Relaxed structures: Fm-3m Au(111) on P6/mmm YSi2(10-11)

12 cells of Au(111) on 4 of YSi2(10-11), with [10-1] along [11-2-3]; the film is strained by +0.6% and −2.3% in the plane and +1.1% along its normal. The learned potential PET-MAD placed the film on the substrate, for up to three pairs of terminations. DFT then relaxed up to 6 Å on each side of the interface, with the rest of the substrate held and the rest of the film rigid, and the same atoms of each slab alone.

The interface (Au60Si40Y20), relaxed in r2SCAN+rVV10:
120
Lattice="-2.0333 5.311 0 -14.2334 -5.311 0 0 0 38.4" pbc="T T F"
Si -12.2 -1.769 7.552
Si -8.133 -1.769 7.552
Si -6.1 3.542 7.552
Si -2.033 3.542 7.552
Y -14.24 -3.919 8.263
Y -12.206 1.392 8.263
Y -8.14 1.392 8.263
Y -4.073 1.392 8.263
Si -14.232 -0.86 8.371
Si -10.165 -0.86 8.371
Si -6.098 -0.86 8.371
Si -4.065 4.451 8.371
Si -14.233 0.495 10.327
Si -10.166 0.495 10.327
Si -6.099 0.495 10.327
Si -2.033 0.495 10.327
Y -12.197 -1.721 10.739
Y -8.131 -1.721 10.739
Y -6.097 3.59 10.739
Y -2.031 3.59 10.739
Si -14.23 -3.994 11.175
Si -12.197 1.317 11.175
Si -8.13 1.317 11.175
Si -4.064 1.317 11.175
Si -14.233 -2.405 12.912
Si -10.167 -2.405 12.912
Si -8.133 2.906 12.912
Si -4.067 2.906 12.912
Y -14.233 0.64 13.351
Y -10.167 0.64 13.351
Y -6.1 0.64 13.351
Y -2.033 0.64 13.351
Si -12.2 -1.626 13.79
Si -8.133 -1.626 13.79
Si -6.1 3.685 13.79
Si -2.033 3.685 13.79
Si -8.15 -0.069 15.546
Si -2.024 5.235 15.532
Si -12.17 -0.064 15.561
Si -4.085 -0.052 15.554
Y -14.234 -2.38 15.947
Y -4.07 2.966 15.94
Y -10.149 -2.349 15.951
Y -8.163 2.957 15.964
Si -14.214 0.686 16.412
Si -6.12 0.727 16.425
Si -2.017 0.682 16.429
Si -10.15 0.718 16.482
Si -12.152 -3.082 18.15
Si -2.094 2.237 18.167
Si -6.083 2.266 18.179
Si -10.235 2.216 18.285
Y -16.185 -0.114 18.494
Y -12.221 -0.062 18.547
Y -8.086 -0.067 18.529
Y -4.103 -0.011 18.522
Si -8.136 3.008 19.139
Si -14.203 -2.429 19.163
Si -4.107 3.134 19.329
Si -10.211 -2.246 19.381
Au -1.752 1.303 20.474
Au -9.859 1.317 20.667
Au -14.2 -0.893 21.01
Au -6.066 -0.711 20.975
Au -7.18 1.837 21.104
Au -13.353 -3.689 21.204
Au -10.531 -3.862 21.261
Au -8.71 -1.252 21.273
Au -11.46 -1.156 21.301
Au -3.339 -1.012 21.291
Au -4.391 1.602 21.26
Au -2.643 4.058 21.264
Au -14.806 -2.865 23.531
Au -7.037 -1.799 23.555
Au -12.919 -0.642 23.628
Au -15.759 -0.208 23.598
Au -2.318 0.163 23.623
Au -5.211 0.378 23.608
Au -8.095 0.837 23.555
Au -10.911 1.417 23.561
Au -6.233 3.03 23.638
Au -11.917 -3.301 23.654
Au -9.977 -1.261 23.746
Au -3.386 2.774 23.685
Au -10.3 -2.867 26.015
Au -13.181 -2.425 26.015
Au -5.556 -1.097 26.015
Au -8.436 -0.654 26.015
Au -11.317 -0.212 26.015
Au -14.197 0.231 26.015
Au -0.811 0.673 26.015
Au -3.692 1.116 26.015
Au -6.572 1.558 26.015
Au -9.453 2.001 26.015
Au -1.828 3.329 26.015
Au -4.708 3.771 26.015
Au -13.468 -4.046 28.417
Au -8.723 -2.276 28.417
Au -11.604 -1.833 28.417
Au -14.484 -1.39 28.417
Au -3.979 -0.505 28.417
Au -6.859 -0.063 28.417
Au -9.74 0.38 28.417
Au -12.62 0.823 28.417
Au -2.115 1.708 28.417
Au -4.995 2.15 28.417
Au -7.876 2.593 28.417
Au -3.132 4.363 28.417
Au -11.891 -3.461 30.878
Au -14.772 -3.018 30.878
Au -7.147 -1.691 30.878
Au -10.027 -1.248 30.878
Au -12.908 -0.806 30.878
Au -15.788 -0.363 30.878
Au -2.402 0.08 30.878
Au -5.283 0.522 30.878
Au -8.163 0.965 30.878
Au -11.044 1.407 30.878
Au -3.419 2.735 30.878
Au -6.299 3.178 30.878

The strained slab of Fm-3m Au(111) alone (Au60), relaxed in r2SCAN+rVV10:
60
Lattice="-2.0333 5.311 0 -14.2334 -5.311 0 0 0 23.04" pbc="T T F"
Au -13.267 -4.009 6.736
Au -8.524 -2.236 6.736
Au -11.404 -1.795 6.736
Au -14.284 -1.353 6.736
Au -3.779 -0.467 6.736
Au -6.66 -0.023 6.736
Au -9.54 0.419 6.736
Au -12.42 0.861 6.736
Au -1.915 1.745 6.736
Au -4.795 2.188 6.736
Au -7.676 2.632 6.736
Au -2.931 4.4 6.736
Au -11.702 -3.436 9.148
Au -14.582 -2.994 9.148
Au -6.956 -1.666 9.148
Au -9.837 -1.222 9.148
Au -12.718 -0.78 9.148
Au -15.599 -0.339 9.148
Au -2.212 0.104 9.148
Au -5.093 0.548 9.148
Au -7.973 0.99 9.148
Au -10.854 1.433 9.148
Au -3.229 2.76 9.148
Au -6.11 3.203 9.148
Au -10.115 -2.853 11.523
Au -12.996 -2.41 11.523
Au -5.371 -1.083 11.523
Au -8.252 -0.64 11.523
Au -11.132 -0.197 11.523
Au -14.013 0.245 11.523
Au -0.626 0.688 11.523
Au -3.507 1.13 11.523
Au -6.388 1.573 11.523
Au -9.268 2.015 11.523
Au -1.643 3.343 11.523
Au -4.524 3.786 11.523
Au -13.283 -4.032 13.925
Au -8.538 -2.261 13.925
Au -11.419 -1.819 13.925
Au -14.3 -1.376 13.925
Au -3.794 -0.491 13.925
Au -6.675 -0.048 13.925
Au -9.555 0.394 13.925
Au -12.436 0.837 13.925
Au -1.93 1.722 13.925
Au -4.811 2.165 13.925
Au -7.691 2.607 13.925
Au -2.947 4.378 13.925
Au -11.706 -3.447 16.386
Au -14.587 -3.004 16.386
Au -6.962 -1.677 16.386
Au -9.842 -1.234 16.386
Au -12.723 -0.791 16.386
Au -15.603 -0.349 16.386
Au -2.217 0.094 16.386
Au -5.098 0.536 16.386
Au -7.978 0.979 16.386
Au -10.859 1.422 16.386
Au -3.234 2.749 16.386
Au -6.114 3.192 16.386
